Relaxed structures: Fm-3m ZrB12(100) on Fm-3m Cu(100)

2 cells of ZrB12(100) on 9 of Cu(100), with [010] along [011]; the film is strained by +2.5% and +2.5% in the plane and −1.0% along its normal. The learned potential PET-MAD placed the film on the substrate, for up to three pairs of terminations. DFT then relaxed up to 6 Å on each side of the interface, with the rest of the substrate held and the rest of the film rigid, and the same atoms of each slab alone.

The interface (72 B, 63 Cu and 6 Zr atoms), relaxed in r2SCAN+rVV10:
141
Lattice="7.5718 0 0 0 7.5718 0 0 0 35.84" pbc="T T F"
Cu 0 2.523 6.93
Cu 2.524 2.523 6.93
Cu 5.048 2.523 6.93
Cu 0 5.047 6.93
Cu 2.524 5.047 6.93
Cu 5.048 5.047 6.93
Cu 0 7.57 6.93
Cu 2.524 7.57 6.93
Cu 5.048 7.57 6.93
Cu 1.261 1.261 8.648
Cu 3.785 1.261 8.648
Cu 6.309 1.261 8.648
Cu 1.261 3.784 8.648
Cu 3.785 3.784 8.648
Cu 6.309 3.784 8.648
Cu 1.261 6.308 8.648
Cu 3.785 6.308 8.648
Cu 6.309 6.308 8.648
Cu 0.001 0.001 10.426
Cu 2.525 0.001 10.426
Cu 5.048 0.001 10.426
Cu 0.001 2.525 10.426
Cu 2.525 2.525 10.426
Cu 5.048 2.525 10.426
Cu 0.001 5.049 10.426
Cu 2.525 5.049 10.426
Cu 5.048 5.049 10.426
Cu 1.262 1.262 12.18
Cu 3.786 1.262 12.18
Cu 6.31 1.262 12.18
Cu 1.262 3.786 12.18
Cu 3.786 3.786 12.18
Cu 6.31 3.786 12.18
Cu 1.262 6.31 12.18
Cu 3.786 6.31 12.18
Cu 6.31 6.31 12.18
Cu 0.024 0.026 13.947
Cu 2.499 0.026 13.947
Cu 5.048 0.021 13.945
Cu 0.024 2.499 13.947
Cu 2.499 2.499 13.947
Cu 5.048 2.503 13.945
Cu 0.02 5.049 13.942
Cu 2.503 5.048 13.942
Cu 5.048 5.048 13.947
Cu 3.737 3.74 15.632
Cu 6.359 3.74 15.633
Cu 3.737 6.357 15.633
Cu 6.359 6.357 15.633
Cu 3.79 1.263 15.75
Cu 6.305 1.263 15.75
Cu 1.262 3.794 15.748
Cu 1.262 6.305 15.748
Cu 1.262 1.264 15.814
Cu 5.048 5.048 17.063
Cu 2.568 2.573 17.515
Cu 7.527 2.573 17.515
Cu 2.568 7.527 17.516
Cu 7.527 7.527 17.516
Cu 5.048 2.567 17.563
Cu 2.563 5.05 17.571
Cu 7.532 5.05 17.572
Cu 5.048 7.531 17.562
B 3.774 2.583 19.343
B 6.32 2.583 19.343
B 2.587 3.757 19.346
B 7.507 3.757 19.346
B 2.589 6.345 19.346
B 7.506 6.346 19.346
B 3.776 7.518 19.343
B 6.318 7.519 19.343
Zr 1.262 1.265 19.634
Zr 5.047 5.053 19.631
B 3.747 1.265 20.509
B 6.347 1.265 20.509
B 5.047 2.556 20.543
B 1.261 3.745 20.508
B 2.55 5.051 20.52
B 7.544 5.051 20.52
B 1.261 6.358 20.507
B 5.047 7.548 20.545
B 2.554 1.265 21.747
B 7.541 1.265 21.745
B 1.261 2.554 21.745
B 1.261 7.548 21.745
B 5.047 3.768 21.759
B 3.757 5.051 21.754
B 6.338 5.051 21.756
B 5.047 6.335 21.761
Zr 5.047 1.266 22.934
Zr 1.261 5.053 22.941
B 2.554 2.558 22.977
B 7.54 2.552 22.978
B 3.747 3.759 22.98
B 6.347 3.754 22.978
B 3.745 6.343 22.98
B 6.349 6.348 22.978
B 2.553 7.545 22.977
B 7.541 7.549 22.979
B 2.541 1.266 24.209
B 7.559 1.265 24.219
B 1.261 2.543 24.212
B 5.049 3.774 24.215
B 3.773 5.051 24.219
B 6.327 5.052 24.209
B 5.047 6.329 24.212
B 1.263 7.56 24.215
B 3.787 1.266 25.407
B 6.314 1.262 25.417
B 5.05 2.554 25.414
B 1.262 3.761 25.414
B 2.529 5.048 25.417
B 0.001 5.052 25.407
B 1.264 6.34 25.414
B 5.048 7.547 25.414
Zr 1.268 1.265 26.412
Zr 5.054 5.051 26.412
B 3.787 2.567 26.672
B 6.311 2.573 26.67
B 2.527 3.74 26.669
B 7.569 3.749 26.67
B 0.001 6.353 26.672
B 2.526 6.359 26.67
B 3.783 7.535 26.67
B 6.312 7.526 26.669
B 6.531 1.266 27.85
B 2.745 5.052 27.85
B 3.57 1.266 27.863
B 7.356 5.052 27.863
B 5.05 0.323 28.084
B 5.052 2.213 28.086
B 1.264 4.109 28.084
B 1.266 5.999 28.086
B 0.42 1.261 28.811
B 2.106 1.266 28.819
B 4.206 5.047 28.811
B 5.892 5.052 28.819
B 1.263 2.689 28.87
B 5.051 3.63 28.885
B 5.049 6.475 28.87
B 1.265 7.416 28.885

The strained slab of Fm-3m ZrB12(100) alone (72 B and 6 Zr atoms), relaxed in r2SCAN+rVV10:
78
Lattice="7.5718 0 0 0 7.5718 0 0 0 23.04" pbc="T T F"
B 4.029 0.225 6.761
B 6.063 0.224 6.761
B 4.029 2.308 6.761
B 6.063 2.309 6.76
B 2.823 3.496 6.975
B 7.268 3.495 6.977
B 2.824 6.61 6.979
B 7.268 6.61 6.977
Zr 1.26 1.264 7.07
Zr 5.047 5.054 7.076
B 1.26 3.654 7.734
B 2.661 5.052 7.726
B 7.433 5.052 7.726
B 1.26 6.449 7.735
B 3.766 1.266 8.128
B 6.327 1.266 8.126
B 5.046 2.56 8.139
B 5.046 7.545 8.139
B 1.26 2.593 9.145
B 1.261 7.511 9.145
B 0.028 1.266 9.208
B 2.494 1.266 9.211
B 5.046 3.822 9.226
B 3.717 5.053 9.157
B 6.377 5.053 9.158
B 5.046 6.284 9.227
Zr 5.048 1.266 10.429
B 0.001 2.587 10.417
B 2.517 2.592 10.416
B 3.716 3.796 10.421
B 6.375 3.792 10.419
B 3.715 6.309 10.421
B 6.376 6.314 10.419
B 0.003 7.518 10.418
B 2.517 7.513 10.417
Zr 1.257 5.054 10.493
B 2.539 1.267 11.657
B 7.557 1.266 11.667
B 1.26 2.545 11.66
B 5.047 3.775 11.663
B 3.771 5.052 11.667
B 6.325 5.053 11.657
B 5.046 6.33 11.66
B 1.261 7.561 11.663
B 3.786 1.267 12.855
B 6.313 1.263 12.865
B 5.049 2.555 12.861
B 1.26 3.762 12.862
B 2.527 5.049 12.865
B 0 5.053 12.855
B 1.263 6.341 12.861
B 5.046 7.548 12.862
Zr 1.266 1.266 13.86
Zr 5.053 5.052 13.86
B 3.786 2.568 14.12
B 6.31 2.574 14.118
B 2.525 3.741 14.117
B 7.568 3.75 14.118
B 0 6.354 14.12
B 2.524 6.36 14.118
B 3.782 7.536 14.118
B 6.311 7.527 14.117
B 3.568 1.268 15.311
B 6.529 1.267 15.298
B 2.743 5.053 15.298
B 7.354 5.053 15.311
B 5.049 0.324 15.532
B 5.051 2.214 15.534
B 1.263 4.11 15.532
B 1.265 6 15.534
B 0.418 1.262 16.259
B 2.105 1.267 16.267
B 1.262 2.69 16.318
B 5.05 3.631 16.333
B 4.204 5.048 16.259
B 5.891 5.053 16.267
B 5.048 6.476 16.318
B 1.264 7.417 16.333

The interface (72 B, 63 Cu and 6 Zr atoms), relaxed in r2SCAN+rVV10:
141
Lattice="7.5718 0 0 0 7.5718 0 0 0 35.84" pbc="T T F"
Cu 0 2.523 7.083
Cu 2.524 2.523 7.083
Cu 5.048 2.523 7.083
Cu 0 5.047 7.083
Cu 2.524 5.047 7.083
Cu 5.048 5.047 7.083
Cu 0 7.57 7.083
Cu 2.524 7.57 7.083
Cu 5.048 7.57 7.083
Cu 1.261 1.261 8.801
Cu 3.785 1.261 8.801
Cu 6.309 1.261 8.801
Cu 1.261 3.784 8.801
Cu 3.785 3.784 8.801
Cu 6.309 3.784 8.801
Cu 1.261 6.308 8.801
Cu 3.785 6.308 8.801
Cu 6.309 6.308 8.801
Cu 0.001 0.001 10.579
Cu 2.525 0.001 10.579
Cu 5.048 0.001 10.579
Cu 0.001 2.525 10.579
Cu 2.525 2.525 10.579
Cu 5.048 2.525 10.579
Cu 0.001 5.049 10.579
Cu 2.525 5.049 10.579
Cu 5.048 5.049 10.579
Cu 1.262 1.262 12.332
Cu 3.786 1.262 12.332
Cu 6.31 1.262 12.332
Cu 1.262 3.786 12.332
Cu 3.786 3.786 12.332
Cu 6.31 3.786 12.332
Cu 1.262 6.31 12.332
Cu 3.786 6.31 12.332
Cu 6.31 6.31 12.332
Cu 2.523 0.013 14.084
Cu 5.06 0.015 14.111
Cu 7.558 0.015 14.111
Cu 2.523 2.525 14.123
Cu 5.065 2.524 14.097
Cu 7.553 2.524 14.098
Cu 2.523 5.036 14.084
Cu 5.06 5.033 14.111
Cu 7.558 5.034 14.111
Cu 1.261 6.311 15.813
Cu 3.784 6.311 15.812
Cu 1.228 1.267 15.854
Cu 3.816 1.268 15.854
Cu 1.228 3.783 15.855
Cu 3.818 3.782 15.854
Cu 6.31 6.309 15.852
Cu 6.308 1.303 15.959
Cu 6.309 3.746 15.962
Cu 2.522 2.527 17.487
Cu 0.064 0.005 17.623
Cu 4.98 0.003 17.619
Cu 0.065 5.044 17.627
Cu 4.98 5.044 17.623
Cu 2.523 5.094 17.573
Cu 2.522 7.53 17.577
Cu 0.004 2.523 17.917
Cu 5.041 2.52 17.924
B 6.303 0.201 19.186
B 6.304 4.864 19.191
B 2.516 1.098 19.252
B 2.516 3.966 19.254
B 5.364 6.317 19.336
B 7.243 6.318 19.336
B 1.625 2.532 19.401
B 3.409 2.532 19.4
B 6.303 1.527 20.208
B 6.303 3.538 20.211
B 2.517 5.384 20.165
B 2.518 7.252 20.164
B 0.188 2.531 20.404
B 4.847 2.532 20.401
B 1.032 6.318 20.489
B 4.004 6.318 20.49
B 1.276 0.09 21.567
B 3.759 0.091 21.566
B 0.03 1.239 21.571
B 5.003 1.242 21.571
B 0.032 3.824 21.571
B 5.003 3.822 21.571
B 1.276 4.974 21.567
B 3.757 4.972 21.567
Zr 6.304 6.318 21.734
Zr 2.518 2.531 21.789
B 2.518 0.037 22.805
B 6.303 1.214 22.768
B 5.068 2.532 22.835
B 7.538 2.531 22.83
B 6.304 3.85 22.767
B 2.517 5.027 22.807
B 1.243 6.319 22.761
B 3.792 6.317 22.756
B 6.301 0.021 23.974
B 2.519 1.256 23.973
B 1.243 2.53 23.97
B 3.794 2.534 23.978
B 2.515 3.807 23.974
B 6.305 5.042 23.973
B 0.008 6.32 23.978
B 5.029 6.316 23.97
B 0.021 0.04 25.216
B 5.011 0.035 25.215
B 1.228 1.244 25.217
B 3.806 1.241 25.216
B 1.225 3.821 25.215
B 3.807 3.826 25.216
B 0.02 5.027 25.216
B 5.013 5.03 25.217
Zr 6.307 2.542 25.309
Zr 2.521 6.328 25.309
B 6.302 0.033 26.449
B 3.804 2.535 26.449
B 2.516 3.819 26.449
B 0.018 6.321 26.449
B 2.516 1.247 26.454
B 1.229 2.534 26.454
B 6.302 5.033 26.454
B 5.015 6.32 26.454
B 2.515 0.059 27.72
B 6.301 1.224 27.71
B 0.04 2.532 27.719
B 4.998 2.532 27.712
B 6.301 3.845 27.72
B 2.515 5.01 27.71
B 1.212 6.318 27.712
B 3.825 6.318 27.719
Zr 2.518 2.537 28.555
Zr 6.304 6.323 28.555
B 1.185 0.071 28.806
B 3.844 0.074 28.806
B 0.047 1.205 28.806
B 4.983 1.211 28.811
B 0.058 3.86 28.806
B 4.971 3.857 28.806
B 1.197 4.997 28.811
B 3.833 4.991 28.806

The strained slab of Fm-3m ZrB12(100) alone (72 B and 6 Zr atoms), relaxed in r2SCAN+rVV10:
78
Lattice="7.5718 0 0 0 7.5718 0 0 0 23.04" pbc="T T F"
B 2.514 1.683 6.813
B 1.109 2.523 6.818
B 3.919 2.524 6.817
B 2.514 3.368 6.829
B 6.3 5.469 6.813
B 0.133 6.309 6.817
B 4.896 6.309 6.818
B 6.3 7.154 6.829
B 5.35 2.527 7.594
B 7.25 2.527 7.594
B 1.564 6.313 7.594
B 3.465 6.313 7.594
B 2.514 0.219 7.793
B 6.3 1.048 7.809
B 6.3 4.005 7.794
B 2.514 4.833 7.809
B 1.225 0.028 8.996
B 3.803 0.03 8.995
B 0.027 1.249 8.996
B 5 1.252 8.998
B 0.017 3.816 8.995
B 5.01 3.813 8.996
B 1.215 5.037 8.998
B 3.812 5.034 8.996
Zr 2.516 2.531 9.294
Zr 6.302 6.317 9.295
B 0.04 2.532 10.222
B 4.989 2.533 10.227
B 1.203 6.319 10.227
B 3.826 6.317 10.222
B 6.3 1.289 10.268
B 6.301 3.77 10.274
B 2.514 5.075 10.269
B 2.515 7.556 10.274
B 6.298 0.022 11.434
B 2.516 1.256 11.432
B 1.24 2.53 11.429
B 3.791 2.534 11.438
B 2.512 3.808 11.434
B 6.302 5.042 11.432
B 0.005 6.32 11.438
B 5.026 6.316 11.429
B 0.018 0.04 12.675
B 5.008 0.035 12.675
B 1.224 1.244 12.676
B 3.803 1.242 12.675
B 1.222 3.821 12.675
B 3.804 3.826 12.675
B 0.017 5.027 12.675
B 5.01 5.03 12.676
Zr 6.304 2.542 12.768
Zr 2.518 6.328 12.768
B 6.299 0.033 13.909
B 2.513 1.248 13.913
B 1.226 2.535 13.913
B 3.801 2.535 13.908
B 2.513 3.819 13.909
B 6.299 5.034 13.913
B 0.015 6.321 13.908
B 5.012 6.32 13.913
B 2.512 0.059 15.179
B 6.298 1.225 15.169
B 0.036 2.532 15.178
B 4.995 2.533 15.171
B 6.298 3.845 15.179
B 2.512 5.011 15.169
B 1.209 6.319 15.171
B 3.822 6.318 15.178
Zr 2.515 2.537 16.015
Zr 6.301 6.323 16.015
B 1.182 0.071 16.265
B 3.841 0.074 16.266
B 0.044 1.205 16.266
B 4.98 1.211 16.27
B 0.055 3.86 16.266
B 4.968 3.857 16.265
B 1.194 4.997 16.27
B 3.83 4.991 16.266
